Relaxed point defects in SrCaMgAs2 (Cmc21)

Each is one defect in a periodic cell, named by the atoms that it adds and removes. Nearby atoms may have rearranged, and its site needn't be the most stable one. Unless it was free, the lattice is the bulk crystal's, which may come from another functional.

One As vacancy (As19Ca10Mg10Sr10, charge -1), relaxed in r2SCAN+rVV10:
49
Lattice="8.7517 0 -7.0687 2.1879 -8.498 7.0687 -2.1879 -8.498 -7.0687" pbc="T T T"
Ca 6.533 -7.958 -11.874
Sr 6.571 -11.888 -10.606
As 4.363 -9.535 -10.436
Mg 4.505 -6.842 -9.464
Ca 2.21 -8.991 -8.365
Ca 6.512 -9.03 -8.344
Sr 2.205 -5.133 -7.051
Sr 4.371 -13.598 -7.023
Sr 6.555 -5.172 -6.971
As -0.01 -7.508 -6.914
As 8.699 -7.516 -6.894
As 4.351 -7.573 -6.831
As 2.161 -11.396 -6.669
As 8.741 -2.891 -6.707
As 6.561 -11.42 -6.61
Mg 8.761 -10.156 -5.998
Mg -0.019 -10.125 -5.977
Mg 6.576 -1.631 -6
Mg 4.341 -10.162 -5.934
Ca 6.556 -8.071 -4.825
Ca 2.141 -7.996 -4.805
Sr 2.207 -11.881 -3.452
Sr 0.093 -3.366 -3.55
Sr 4.384 -3.407 -3.509
Sr 6.6 -11.921 -3.419
As 8.777 -9.507 -3.356
As 4.375 -9.524 -3.317
As -0.053 -9.447 -3.349
As 6.589 -5.641 -3.171
As 4.417 -14.132 -3.132
As 2.186 -5.647 -3.112
Mg 2.209 -15.366 -2.49
Mg 4.391 -6.86 -2.471
Mg 8.779 -6.873 -2.492
Mg -0.233 -6.698 -2.503
Ca 6.575 -8.953 -1.315
Ca 2.127 -8.88 -1.341
Sr 0.031 -13.589 -0.07
Sr 2.164 -5.118 0.018
As 4.396 -7.501 0.178
As 8.777 -7.486 0.171
As 6.586 -11.388 0.336
As 2.202 -11.348 0.309
Mg 4.396 -10.116 0.999
Ca 2.188 -8.025 2.193
Ca 6.596 -8.015 2.25
As 4.385 -9.501 3.676
As 2.209 -5.629 3.868
Ca 2.214 -8.987 5.755
